Relaxed point defects in Si9Se2 (P-4m2)

Each is one defect in a periodic cell, named by the atoms that it adds and removes. Nearby atoms may have rearranged, and its site needn't be the most stable one. Unless it was free, the lattice is the bulk crystal's, which may come from another functional.

One interstitial Se atom (Se17Si72, charge +2), relaxed in r2SCAN+rVV10:
89
Lattice="7.5873 7.5873 0 -7.5873 7.5873 0 0 0 16.5183" pbc="T T T"
Si -3.782 3.788 -0.001
Si -3.793 7.602 -0.002
Si -3.792 5.699 1.349
Si 0.011 5.69 1.35
Si 3.796 5.689 1.349
Si 0.012 13.285 1.349
Si 0.022 1.899 1.368
Si -3.783 9.488 1.374
Si 0.025 9.488 1.366
Si 3.811 9.487 1.373
Si -1.871 1.901 2.737
Si -5.687 5.697 2.728
Si -1.89 5.704 2.708
Si 1.901 5.696 2.727
Si -5.678 9.49 2.744
Si -1.875 9.488 2.728
Si 1.918 9.49 2.741
Si -1.89 13.273 2.707
Si -1.907 3.815 4.08
Si 1.937 3.799 4.102
Si -5.651 7.595 4.104
Si -1.869 7.589 4.083
Si 1.907 7.588 4.095
Si 5.679 7.576 4.08
Si -1.867 11.39 4.082
Si 1.908 11.392 4.095
Si 0.013 3.923 5.397
Si -3.749 7.576 5.438
Si 0.017 7.622 5.448
Si 3.792 7.58 5.45
Si -3.748 11.403 5.436
Si 0.019 11.358 5.449
Si 0.01 15.059 5.396
Si -3.793 3.813 5.45
Se -0.454 1.905 6.715
Se -3.67 9.491 6.794
Se 3.718 9.49 6.841
Se -3.725 5.699 6.858
Se 0.054 5.73 6.858
Se 3.862 5.692 6.855
Se 0.019 9.49 6.867
Se 0.053 13.253 6.859
Se 1.136 1.86 8.638
Se -1.916 3.775 9.644
Se -1.856 7.544 9.626
Se 5.674 7.509 9.636
Se -1.865 11.325 9.623
Se 1.91 4.208 9.72
Se -5.666 7.151 9.732
Se 1.908 7.59 9.667
Se 1.9 11.354 9.666
Si -3.785 3.793 11.07
Si -0.058 3.838 11.07
Si -3.687 7.56 11.069
Si 0.004 7.597 11.072
Si 3.811 7.588 11.071
Si 7.53 7.553 11.065
Si -3.696 11.408 11.066
Si -0.004 11.376 11.071
Si 0.03 1.902 12.36
Si -3.777 5.676 12.437
Si -0.019 5.716 12.442
Si 3.808 5.707 12.435
Si -3.796 9.486 12.383
Si 0.015 9.488 12.415
Si 3.802 9.487 12.413
Si -0.017 13.263 12.438
Si -1.871 1.896 13.756
Si -5.689 5.688 13.781
Si -1.896 5.696 13.822
Si 1.898 5.678 13.782
Si -5.686 9.477 13.76
Si -1.89 9.487 13.769
Si 1.909 9.476 13.786
Si -1.896 13.274 13.817
Si 1.905 3.78 15.139
Si -5.683 7.59 15.138
Si 1.908 7.58 15.148
Si 1.91 11.375 15.147
Si -1.88 3.78 15.152
Si -1.894 7.603 15.159
Si 5.706 7.601 15.152
Si -1.892 11.369 15.159
Si 0.016 3.788 16.516
Si -7.571 7.597 16.514
Si 0.013 7.595 16.516
Si 3.804 7.597 16.517
Si -3.792 11.372 16.516
Si 0.015 11.378 16.515

One interstitial Se atom (Se17Si72, charge -2), relaxed in r2SCAN+rVV10:
89
Lattice="7.5873 7.5873 0 -7.5873 7.5873 0 0 0 16.5183" pbc="T T T"
Si 0.001 3.78 0.015
Si -0.006 7.554 0.023
Si 3.8 7.554 0.024
Si -3.797 11.367 0.014
Si -3.729 5.636 1.271
Si -0.056 13.22 1.267
Si 0.04 1.885 1.378
Si -0.001 5.669 1.41
Si 3.798 5.667 1.409
Si -3.827 9.474 1.382
Si -0.05 9.46 1.376
Si 3.848 9.461 1.376
Si 1.901 13.053 2.471
Si 1.9 9.42 2.663
Si -1.828 1.918 2.764
Si 1.9 5.576 2.799
Si -1.924 5.743 2.759
Si 5.727 5.739 2.753
Si -5.69 9.41 2.809
Si -1.958 9.511 2.77
Si -5.69 7.276 3.814
Si 1.9 7.559 4.04
Si 1.907 11.305 4.015
Si -1.85 3.842 4.104
Si -1.919 11.435 4.109
Si -2.01 7.64 4.173
Si 5.81 7.632 4.167
Si 1.906 3.697 4.283
Si -4.019 7.334 5.411
Si -0.01 7.691 5.389
Si 3.815 7.68 5.386
Si 0.02 11.337 5.383
Si 3.801 11.329 5.377
Si 0.228 14.933 5.414
Si -0.044 3.985 5.606
Si 3.865 3.975 5.605
Se -5.679 8.727 6.481
Se -3.792 5.508 6.828
Se 0.012 5.936 6.847
Se 3.799 5.927 6.848
Se 0.092 9.509 6.797
Se 3.75 9.497 6.793
Se 0.032 13.103 6.832
Se -0.384 2.582 7.275
Se -3.375 10.134 7.258
Se 1.883 3.639 9.605
Se -1.973 3.764 9.692
Se -5.691 7.397 9.693
Se 1.891 7.446 9.66
Se -1.923 7.543 9.659
Se 5.707 7.543 9.662
Se 1.89 11.249 9.711
Se -1.84 11.361 9.701
Si -0.018 3.796 11.028
Si 3.79 3.796 11.035
Si -3.807 7.574 11.085
Si -0.012 7.592 11.057
Si 3.796 7.591 11.057
Si 0.022 11.396 11.129
Si 3.76 11.395 11.127
Si 0.007 15.161 11.085
Si 0.002 1.906 12.391
Si -0.008 5.691 12.394
Si 3.791 5.692 12.397
Si -3.804 9.494 12.391
Si 0.006 9.478 12.427
Si 3.779 9.478 12.426
Si -3.811 5.701 12.458
Si 0.008 13.29 12.46
Si 1.893 1.897 13.776
Si -1.889 5.632 13.785
Si 1.892 5.677 13.774
Si -1.913 9.407 13.758
Si 1.894 9.447 13.804
Si 5.699 9.41 13.758
Si -1.912 13.221 13.786
Si 1.894 13.27 13.831
Si -1.861 3.713 15.114
Si -1.936 11.299 15.112
Si 1.896 3.789 15.156
Si -1.892 7.531 15.153
Si 5.686 7.531 15.151
Si -5.689 7.592 15.153
Si 1.897 7.557 15.174
Si 1.897 11.344 15.167
Si -3.796 7.582 16.513
Si -0.056 11.315 16.469
Si 3.849 11.318 16.472
Si 0.002 15.167 16.51

Si in place of one Se atom (Se15Si73, charge -2), loosely relaxed in r2SCAN+rVV10:
88
Lattice="7.5873 7.5873 0 -7.5873 7.5873 0 0 0 16.5183" pbc="T T T"
Si -3.796 3.796 0.014
Si 0.007 3.806 0.02
Si 3.775 3.781 -0.001
Si 3.792 7.584 0.007
Si 7.553 7.592 0.005
Si 0.029 13.267 1.347
Si 0.006 1.901 1.379
Si -3.792 5.703 1.364
Si 0.02 5.719 1.369
Si 3.792 5.675 1.359
Si -3.797 9.482 1.381
Si 0.034 9.486 1.381
Si 3.828 9.481 1.377
Si -5.682 5.695 2.743
Si -1.888 5.724 2.719
Si -1.879 9.483 2.725
Si 1.937 9.483 2.747
Si -1.879 13.213 2.684
Si -1.878 1.905 2.767
Si 1.911 5.706 2.755
Si -5.692 9.479 2.763
Si 5.785 7.51 4.022
Si 1.839 3.803 4.119
Si -1.884 3.855 4.089
Si -5.689 7.579 4.137
Si -1.86 7.612 4.114
Si 1.99 7.605 4.145
Si -1.892 11.353 4.113
Si 1.938 11.38 4.106
Si 3.756 3.794 5.437
Si 3.967 7.477 5.439
Si 0.032 11.356 5.447
Si -0.051 3.78 5.517
Si -3.754 3.889 5.484
Si -3.763 7.614 5.466
Si 0.061 7.589 5.459
Si -0.011 15.151 5.503
Se 4.531 9.354 6.786
Se -3.984 9.509 6.832
Se 0.08 13.208 6.85
Se 0.082 5.734 6.863
Se 3.904 5.66 6.858
Se -3.708 5.782 6.869
Se 0.191 9.474 6.865
Si -0.498 1.84 6.961
Se 1.851 3.813 9.642
Se -5.736 7.614 9.635
Se -1.937 7.601 9.63
Se 1.861 7.601 9.635
Se 5.648 7.575 9.645
Se -1.939 11.383 9.638
Se 1.861 11.408 9.634
Se -1.954 3.829 9.656
Si -3.829 7.588 11.047
Si -0.041 7.592 11.047
Si -0.038 11.381 11.045
Si -0.045 3.795 11.05
Si 3.752 3.793 11.054
Si 3.754 7.581 11.061
Si 7.546 7.584 11.058
Si 3.736 11.39 11.073
Si -0.033 1.896 12.399
Si -3.826 5.699 12.414
Si -0.026 5.694 12.403
Si 3.764 5.685 12.413
Si -3.825 9.483 12.404
Si -0.027 9.487 12.402
Si 3.766 9.484 12.403
Si -0.024 13.271 12.406
Si 1.862 1.896 13.768
Si -1.922 5.695 13.775
Si 1.868 5.692 13.78
Si 5.665 5.687 13.774
Si -1.924 9.493 13.772
Si 1.871 9.483 13.766
Si 5.659 9.497 13.769
Si 1.867 13.278 13.781
Si 1.885 3.788 15.138
Si -5.719 7.594 15.148
Si -1.913 7.596 15.139
Si 1.888 7.594 15.145
Si 5.671 7.594 15.124
Si 1.906 11.375 15.134
Si -1.898 3.802 15.154
Si -1.898 11.381 15.155
Si -3.813 7.596 16.516
Si -0.012 7.603 16.515
Si 0.022 11.368 16.516

Se in place of one Si atom (Se17Si71, charge +2), relaxed in r2SCAN+rVV10:
88
Lattice="7.5873 7.5873 0 -7.5873 7.5873 0 0 0 16.5183" pbc="T T T"
Si -0.004 7.583 0.003
Si 3.778 7.587 0.009
Si -0.003 11.386 0.004
Si 3.779 11.382 0.009
Si -0.156 1.898 1.292
Si -3.719 9.484 1.308
Si -3.772 5.684 1.387
Si 0.011 5.695 1.386
Si 3.816 5.697 1.387
Si -0.033 9.484 1.354
Si 3.748 9.484 1.371
Si 0.011 13.274 1.387
Si -5.667 5.677 2.747
Si 1.921 5.705 2.746
Se 1.836 1.897 2.761
Si -1.873 5.69 2.76
Si -1.911 9.485 2.781
Si 1.843 9.484 2.758
Si 5.628 9.484 2.786
Si -1.873 13.279 2.76
Si -1.896 3.802 4.133
Si -1.857 7.583 4.124
Si 1.896 7.594 4.134
Si 5.692 7.579 4.133
Si -1.858 11.386 4.125
Si 1.895 11.374 4.134
Si 1.92 3.91 4.249
Si -5.665 7.47 4.252
Si -0.042 3.782 5.53
Si -3.715 7.63 5.504
Si 0.013 7.593 5.506
Si 3.792 7.606 5.477
Si 7.546 7.598 5.531
Si -3.717 11.341 5.504
Si 0.013 11.375 5.507
Si 3.791 11.363 5.476
Se -4.076 5.718 6.816
Se 3.517 5.665 6.82
Se 0.126 1.896 6.915
Se -0.236 5.69 6.891
Se -3.672 9.485 6.916
Se 0.118 9.484 6.901
Se 3.912 9.485 6.892
Se -0.237 13.278 6.892
Se 1.879 7.592 9.65
Se 5.666 7.588 9.65
Se 1.878 11.381 9.65
Se -1.921 3.793 9.65
Se 1.878 3.802 9.655
Se -5.71 7.584 9.656
Se -1.914 7.586 9.652
Se -1.915 11.384 9.653
Si -0.023 3.797 11.052
Si 3.778 3.796 11.054
Si -3.808 7.585 11.054
Si -0.016 7.587 11.053
Si 3.774 7.589 11.054
Si 7.564 7.584 11.052
Si -0.016 11.382 11.053
Si 3.773 11.381 11.054
Si -0.016 1.897 12.398
Si -3.812 5.689 12.404
Si -0.021 5.692 12.406
Si 3.775 5.693 12.404
Si -3.797 9.484 12.401
Si -0.008 9.484 12.403
Si 3.783 9.484 12.405
Si -0.02 13.277 12.406
Si 1.889 1.897 13.762
Si -1.918 5.691 13.78
Si 1.879 5.695 13.774
Si 5.67 5.691 13.78
Si -1.903 9.485 13.779
Si 1.889 9.484 13.778
Si 5.681 9.484 13.776
Si 1.879 13.274 13.774
Si -1.921 3.79 15.148
Si 1.885 3.789 15.131
Si -5.702 7.592 15.13
Si -1.898 7.591 15.149
Si 1.888 7.587 15.145
Si 5.667 7.591 15.148
Si -1.898 11.379 15.149
Si 1.888 11.382 15.146
Si -0.003 3.825 16.506
Si 3.773 3.823 16.512
Si -3.815 7.557 16.512
Si -0.003 15.144 16.507

Se in place of one Si atom (Se17Si71, charge -2), relaxed in r2SCAN+rVV10:
88
Lattice="7.5873 7.5873 0 -7.5873 7.5873 0 0 0 16.5183" pbc="T T T"
Si 0.003 15.165 0.017
Si 0.004 1.919 1.344
Si -3.796 5.655 1.326
Si 3.788 5.657 1.314
Si 0.005 5.686 1.353
Si -3.812 9.488 1.365
Si -0.001 9.481 1.357
Si 3.798 9.494 1.353
Si 0.007 13.25 1.358
Si 1.874 1.948 2.749
Si -1.881 1.958 2.723
Si -1.908 5.673 2.701
Si 1.916 5.673 2.706
Si -1.903 9.514 2.724
Si 1.901 9.509 2.724
Si -1.915 13.239 2.694
Si 1.914 13.238 2.718
Si -5.741 7.582 4.016
Si -1.937 7.586 4.032
Si 1.924 7.585 4.037
Si 5.713 7.587 3.975
Si -1.837 3.827 4.138
Si 1.858 3.831 4.147
Si -1.836 11.387 4.142
Si 1.86 11.375 4.151
Si -0.007 7.576 5.345
Se -0.032 14.789 5.301
Si -3.778 3.798 5.417
Si -3.845 7.597 5.404
Si 3.841 7.59 5.391
Si -3.778 11.382 5.415
Si 0.016 3.875 5.617
Si 0.017 11.298 5.635
Se -3.852 5.716 6.81
Se 3.926 5.713 6.807
Se 0.01 5.844 6.806
Se 0.034 9.309 6.795
Se -3.795 9.473 6.816
Se 3.89 9.467 6.8
Se 0.059 2.441 7.235
Se 0.073 12.545 7.446
Se 1.897 3.727 9.634
Se -1.938 3.785 9.63
Se -5.704 7.549 9.627
Se -1.922 7.597 9.639
Se 1.909 7.551 9.636
Se 5.68 7.598 9.62
Se -1.941 11.417 9.636
Se 1.917 11.361 9.653
Si -0.019 3.769 10.998
Si -3.816 7.568 11.049
Si -0.005 7.567 11.023
Si -0.016 11.362 11.002
Si -0.014 15.149 11.028
Si 3.774 3.773 11.094
Si 3.802 7.568 11.052
Si 3.805 11.357 11.106
Si -0.008 1.877 12.369
Si -3.801 5.682 12.413
Si -0.012 5.667 12.366
Si 3.792 5.68 12.414
Si -3.81 9.457 12.413
Si -0.012 9.468 12.363
Si 3.8 9.452 12.422
Si -0.01 13.251 12.379
Si 1.873 1.882 13.76
Si -1.897 5.684 13.764
Si 1.88 5.697 13.755
Si -1.897 9.464 13.758
Si 1.878 9.473 13.751
Si 5.703 9.455 13.77
Si -1.896 13.268 13.775
Si 1.88 13.28 13.764
Si -1.895 3.779 15.116
Si 1.882 3.79 15.106
Si -5.705 7.585 15.143
Si -1.896 7.579 15.143
Si 1.887 7.588 15.135
Si -1.901 11.361 15.125
Si 1.884 11.372 15.113
Si 5.706 7.574 15.154
Si -0.001 3.802 16.489
Si -3.804 7.581 16.514
Si -0.002 7.584 16.514
Si 3.793 7.584 16.506
Si -3.813 11.356 16.473
Si -0.003 11.366 16.496
Si 3.788 11.361 16.469

Se in place of one Si atom (Se17Si71, charge +1, atomic moments summing to 0.3 μB), relaxed in r2SCAN+rVV10:
88
Lattice="7.5873 7.5873 0 -7.5873 7.5873 0 0 0 16.5183" pbc="T T T"
Si -0.009 7.589 0.008
Si 3.781 7.589 0.013
Si -0.009 11.38 0.008
Si 3.781 11.38 0.013
Si -0.165 1.897 1.275
Si -3.694 9.484 1.27
Si -3.784 5.687 1.384
Si 0.007 5.696 1.382
Si 3.804 5.695 1.383
Si -0.03 9.484 1.372
Si 3.756 9.485 1.379
Si 0.007 13.273 1.382
Se 1.855 1.897 2.741
Si 1.909 5.71 2.747
Si 1.908 13.259 2.747
Si -1.883 5.691 2.757
Si -1.915 9.484 2.774
Si 1.855 9.484 2.765
Si 5.634 9.484 2.782
Si -1.883 13.277 2.757
Si -1.91 3.801 4.132
Si -1.89 7.584 4.127
Si 1.887 7.594 4.132
Si 5.678 7.58 4.132
Si -1.89 11.384 4.127
Si 1.886 11.375 4.132
Si 1.889 3.921 4.225
Si -5.699 7.461 4.225
Si -0.042 3.788 5.515
Si -3.765 7.607 5.499
Si -0.006 7.588 5.492
Si 3.781 7.591 5.482
Si 7.545 7.594 5.515
Si -3.764 11.362 5.498
Si -0.006 11.381 5.492
Si 3.781 11.377 5.483
Se 0.105 1.897 6.903
Se -3.963 5.702 6.867
Se -0.178 5.697 6.892
Se 3.624 5.68 6.867
Se -3.701 9.485 6.902
Se 0.09 9.484 6.882
Se 3.893 9.484 6.882
Se -0.178 13.271 6.892
Se -1.915 3.791 9.656
Se 1.881 3.795 9.654
Se -5.707 7.59 9.654
Se -1.912 7.591 9.655
Se 1.881 7.593 9.656
Se 5.673 7.591 9.656
Se -1.912 11.378 9.656
Se 1.881 11.378 9.656
Si -0.015 3.793 11.056
Si 3.779 3.795 11.056
Si -3.808 7.586 11.056
Si -0.014 7.589 11.059
Si 3.778 7.589 11.06
Si 7.573 7.587 11.056
Si -0.014 11.38 11.059
Si 3.778 11.379 11.06
Si -0.012 1.897 12.406
Si -3.809 5.69 12.404
Si -0.014 5.69 12.404
Si 3.778 5.691 12.404
Si -3.8 9.484 12.405
Si -0.01 9.484 12.411
Si 3.786 9.484 12.412
Si -0.014 13.278 12.404
Si 1.889 1.897 13.773
Si -1.912 5.69 13.774
Si 1.882 5.695 13.776
Si 5.676 5.692 13.774
Si -1.906 9.485 13.784
Si 1.889 9.484 13.784
Si 5.685 9.485 13.786
Si 1.882 13.274 13.776
Si -1.916 3.796 15.149
Si 1.886 3.796 15.138
Si -5.701 7.586 15.137
Si -1.899 7.585 15.146
Si 5.671 7.586 15.149
Si -1.9 11.384 15.146
Si 1.887 7.586 15.153
Si 1.887 11.383 15.153
Si -0.007 3.821 16.509
Si 3.78 3.823 16.506
Si -3.807 7.558 16.505
Si -0.007 15.148 16.509
